Relaxed structures: ErSi on CdS(10-10)

The contact is strained to fit the semiconductor's face, in one or more orientations, and the learned potential PET-MAD chose the terminations. DFT then relaxed each cell, with the semiconductor's middle held.

A periodic cell with two interfaces (Cd53Er43S57Si32), relaxed in r2SCAN:
185
Lattice="8.3407 0 0 0 13.555 0 2.2332 0.19 39.7665" pbc="T T T"
S 4.17 0.837 0.602
S 8.341 0.837 0.602
Cd 4.17 3.392 0.602
Cd 8.341 3.392 0.602
S 4.17 7.615 0.602
S 8.341 7.615 0.602
Cd 4.17 10.169 0.602
Cd 8.341 10.169 0.602
S 4.17 4.226 3.01
S 8.341 4.226 3.01
Cd 4.17 6.781 3.01
Cd 8.341 6.781 3.01
S 4.17 11.004 3.01
S 8.341 11.004 3.01
Cd 4.17 13.558 3.01
Cd 8.341 13.558 3.01
S 2.085 0.837 4.214
S 6.255 0.837 4.214
Cd 2.085 3.392 4.214
Cd 6.255 3.392 4.214
S 2.085 7.615 4.214
S 6.255 7.615 4.214
Cd 2.085 10.169 4.214
Cd 6.255 10.169 4.214
S 1.907 11.195 6.497
S 6.24 4.164 6.571
Cd 2.135 6.749 6.623
Cd 6.23 6.749 6.627
S 6.067 11.163 6.556
Cd 2.124 0.215 6.722
Cd 6.319 0.167 6.724
S 2.129 4.13 6.653
Cd 8.112 10.113 7.661
Cd 4.001 10.195 7.75
S 8.345 7.565 7.763
S 4.184 7.585 7.863
Cd 8.328 3.658 8.029
Cd 4.212 3.553 8.07
S 8.471 1.016 8.216
S 4.342 0.885 8.298
Cd 1.676 11.629 9.33
Cd 0.636 5.797 9.782
Cd 6.272 4.632 9.88
Cd 3.402 5.654 9.854
Cd 7.628 10.185 10.347
Cd 3.526 9.811 10.413
Er 0.979 0.74 10.765
Er 5.152 0.704 10.876
S 3.115 2.272 11.685
S 7.256 2.299 11.692
S 1.345 9.392 11.743
S 5.614 9.394 11.705
S 7.411 12.577 11.92
S 3.408 12.526 12.02
S 7.553 6.379 12.319
S 3.401 6.469 12.517
Er 1.261 11.312 13.539
Er 1.243 7.622 13.632
Er 5.512 7.625 13.629
Er 5.419 11.305 13.565
Er 3.306 4.165 13.68
Er 7.479 4.186 13.698
Er 3.27 0.8 13.999
Er 7.448 0.803 13.995
Si 1.201 2.521 15.032
Si 5.378 2.508 15.026
Si 3.357 9.374 14.97
Si 7.528 9.358 14.999
Si 1.233 4.988 15.592
Si 5.414 4.993 15.591
Si 7.499 11.736 15.637
Si 3.326 11.731 15.653
Er 3.33 6.797 16.66
Er 7.5 6.794 16.688
Er 1.232 13.511 16.708
Er 5.406 13.505 16.715
Er 1.257 9.902 16.937
Er 5.419 9.906 16.935
Er 3.312 3.162 16.989
Er 7.48 3.155 16.992
Si 1.238 4.955 18.072
Si 5.409 4.961 18.067
Si 3.326 11.698 18.112
Si 7.498 11.695 18.108
Si 3.321 0.677 18.632
Si 7.496 0.671 18.636
Si 1.246 7.432 18.624
Si 5.408 7.452 18.617
Er 1.242 2.409 19.784
Er 5.411 2.408 19.775
Er 3.323 9.172 19.759
Er 7.494 9.167 19.753
Er 3.328 5.558 19.947
Er 7.495 5.557 19.95
Er 1.239 12.344 19.978
Er 5.41 12.361 19.99
Si 1.238 7.282 21.112
Si 5.406 7.311 21.102
Si 3.321 0.551 21.157
Si 7.506 0.554 21.152
Si 1.231 9.775 21.645
Si 3.334 3.059 21.68
Si 7.5 3.058 21.68
Si 5.405 9.796 21.658
Er 9.6 4.847 22.824
Er 5.427 4.881 22.795
Er 3.279 11.589 22.794
Er 7.508 11.589 22.786
Er 3.321 7.961 23.05
Er 7.481 7.959 23.049
Er 5.419 1.243 23.113
Er 9.59 1.234 23.183
Si 9.552 9.699 24.038
Si 3.395 3.079 24.085
Si 7.473 3.072 24.088
Si 5.389 9.737 24.062
Si 5.393 12.157 24.661
Si 3.363 5.525 24.774
Si 7.522 5.511 24.774
Si 9.545 12.095 24.76
S 9.596 1.028 25.867
Er 5.434 7.168 25.907
Er 7.204 0.347 26.046
Er 9.591 7.123 25.967
Er 3.645 0.364 26.083
Er 3.153 10.396 26.146
Er 5.458 3.658 26.172
Er 7.532 10.383 26.157
Er 9.646 3.608 26.254
S 5.295 9.41 27.378
S 9.514 9.224 27.581
S 3.53 2.585 27.718
S 7.327 2.548 27.784
S 3.238 12.284 28.117
S 7.353 12.29 28.116
S 9.835 5.563 28.186
S 5.69 5.75 28.211
Cd 3.642 4.631 29.338
Cd 9.537 13.618 29.256
Cd 5.513 1.238 29.399
Cd 7.753 4.633 29.351
Er 5.293 11.291 29.367
Cd 5.334 8.073 29.691
Cd 2.255 7.877 29.879
Cd 7.933 9.177 30.089
Cd 4.516 0.323 31.833
Cd 8.652 0.377 31.768
S 4.204 4.501 31.811
S 8.381 4.504 31.801
S 8.425 11.197 31.797
Cd 8.566 7.088 31.869
S 4.358 11.266 31.861
Cd 4.222 7.102 32.047
Cd 2.174 3.591 33.108
Cd 6.347 3.634 33.113
Cd 2.16 10.516 33.083
S 2.419 1.059 33.152
S 6.601 1.093 33.169
S 6.413 7.798 33.168
Cd 6.433 10.378 33.154
S 2.212 7.947 33.293
Cd 2.233 0.193 35.553
Cd 6.404 0.193 35.553
S 2.233 4.416 35.553
S 6.404 4.416 35.553
Cd 2.233 6.971 35.553
Cd 6.404 6.971 35.553
S 2.233 11.194 35.553
S 6.404 11.194 35.553
S 4.318 1.027 36.757
S 8.489 1.027 36.757
Cd 4.318 3.582 36.757
Cd 8.489 3.582 36.757
S 4.318 7.805 36.757
S 8.489 7.805 36.757
Cd 4.318 10.359 36.757
Cd 8.489 10.359 36.757
Cd 4.318 0.193 39.165
Cd 8.489 0.193 39.165
S 4.318 4.416 39.165
S 8.489 4.416 39.165
Cd 4.318 6.971 39.165
Cd 8.489 6.971 39.165
S 4.318 11.194 39.165
S 8.489 11.194 39.165

A periodic cell with two interfaces (Cd38Er33S44Si24), relaxed in r2SCAN:
139
Lattice="0 6.7775 0 -12.511 0 0 3.6484 1.0852 39.1395" pbc="T T T"
S -8.341 0.837 0.602
S -4.17 0.837 0.602
S 0 0.837 0.602
Cd -8.341 3.392 0.602
Cd -4.17 3.392 0.602
Cd 0 3.392 0.602
S -8.341 4.226 3.01
S -4.17 4.226 3.01
S 0 4.226 3.01
Cd -8.341 6.781 3.01
Cd -4.17 6.781 3.01
Cd 0 6.781 3.01
S -10.426 0.837 4.214
S -6.256 0.837 4.214
S -2.085 0.837 4.214
Cd -10.426 3.392 4.214
Cd -6.256 3.392 4.214
Cd -2.085 3.392 4.214
Cd -6.237 6.689 6.518
S -6.169 4.141 6.639
Cd -10.525 6.742 6.582
Cd -2.06 6.762 6.635
S -10.426 4.198 6.73
S -2.168 4.195 6.689
S -8.372 0.922 7.519
S -4.193 0.657 7.875
S 0.01 0.887 7.939
Cd -0.07 3.495 7.866
Cd -4.187 3.214 7.976
Cd -8.214 3.414 8.126
Cd -8.147 5.957 9.315
Cd -5.033 6.226 9.913
Er 0.656 1.333 10.508
S -4.392 3.703 10.525
S -0.6 3.634 10.587
S -6.982 1.109 10.793
S -10.235 6.102 10.81
Cd -7.425 4.005 11.177
S -0.898 6.739 11.956
S -10.047 2.655 12.068
S -4.067 6.702 12.228
Er -2.474 4.473 12.269
Er -8.734 0.408 12.707
Er -5.417 2.137 12.688
Er 0.914 4.808 12.664
Er -2.294 0.637 14.07
Er -8.653 3.719 14.087
Er -5.569 5.519 14.056
Si -7.105 1.376 14.938
Si -3.894 3.199 14.869
Si -0.865 4.889 14.937
Si -10.194 6.241 15.004
Si -4.741 1.001 15.61
Si 1.417 4.098 15.605
Si -7.891 5.976 15.624
Si -1.615 2.777 15.661
Er -9.435 1.767 16.702
Er -6.298 3.563 16.711
Er -3.191 5.357 16.708
Er -0.034 7.068 16.712
Er -9.581 5.29 17.82
Er -6.437 7.061 17.845
Er -3.307 2.044 17.867
Er -0.211 3.746 17.931
Si 1.378 1.317 18.984
Si -8.005 2.917 18.958
Si -4.879 4.66 18.957
Si -1.731 6.397 18.961
Si -8.8 0.723 19.56
Si -5.67 2.46 19.571
Si -2.548 4.218 19.586
Si 0.602 5.904 19.562
Er -0.961 1.802 20.705
Er -10.348 3.47 20.708
Er -7.23 5.107 20.668
Er -4.099 6.835 20.663
Er -7.373 1.805 21.817
Er -4.221 3.522 21.789
Er -1.074 5.303 21.801
Er 2.03 6.941 21.82
Si -2.67 1.128 22.906
Si 0.424 2.975 22.937
Si -5.786 6.188 22.936
Si -8.915 4.548 22.967
Si -9.784 2.369 23.524
Si -6.569 3.98 23.479
Si -3.427 5.721 23.477
Si -0.33 0.749 23.55
Er -1.976 3.379 24.471
Er -4.947 1.546 24.604
Er 1.292 5.112 24.718
Er -8.094 6.662 24.685
Er -8.224 3.287 25.717
Er -5.039 4.923 25.715
Er -1.949 6.727 25.809
Er 0.842 2.023 25.911
S -0.722 4.515 26.532
S 2.451 6.896 26.514
S -7.281 5.365 26.96
Cd -6.621 1.179 27.136
S -4.174 6.972 27.095
Cd -3.617 2.779 27.254
S 2.26 3.764 27.284
S -0.708 1.047 27.821
Er 0.943 5.859 28.448
Cd 2.677 1.79 29.025
Cd -5.804 4.275 28.984
S -7.322 2.167 29.274
Cd -3.069 3.577 29.787
Cd -2.56 1.199 31.028
S 1.457 5.13 31.024
S -6.769 5.324 31.23
Cd 1.5 0.98 31.294
S -2.592 5.445 31.393
Cd -6.791 1.067 31.505
Cd -8.886 4.475 32.428
S -0.512 1.878 32.53
S -4.674 1.959 32.54
Cd -0.521 4.428 32.517
Cd -4.746 4.523 32.546
S -8.944 1.921 32.591
Cd -8.863 1.088 34.926
Cd -4.692 1.088 34.926
Cd -0.522 1.088 34.926
S -8.863 5.311 34.926
S -4.692 5.311 34.926
S -0.522 5.311 34.926
S -6.777 1.922 36.13
S -2.607 1.922 36.13
S 1.563 1.922 36.13
Cd -6.777 4.477 36.13
Cd -2.607 4.477 36.13
Cd 1.563 4.477 36.13
Cd -6.777 1.088 38.538
Cd -2.607 1.088 38.538
Cd 1.563 1.088 38.538
S -6.777 5.311 38.538
S -2.607 5.311 38.538
S 1.563 5.311 38.538
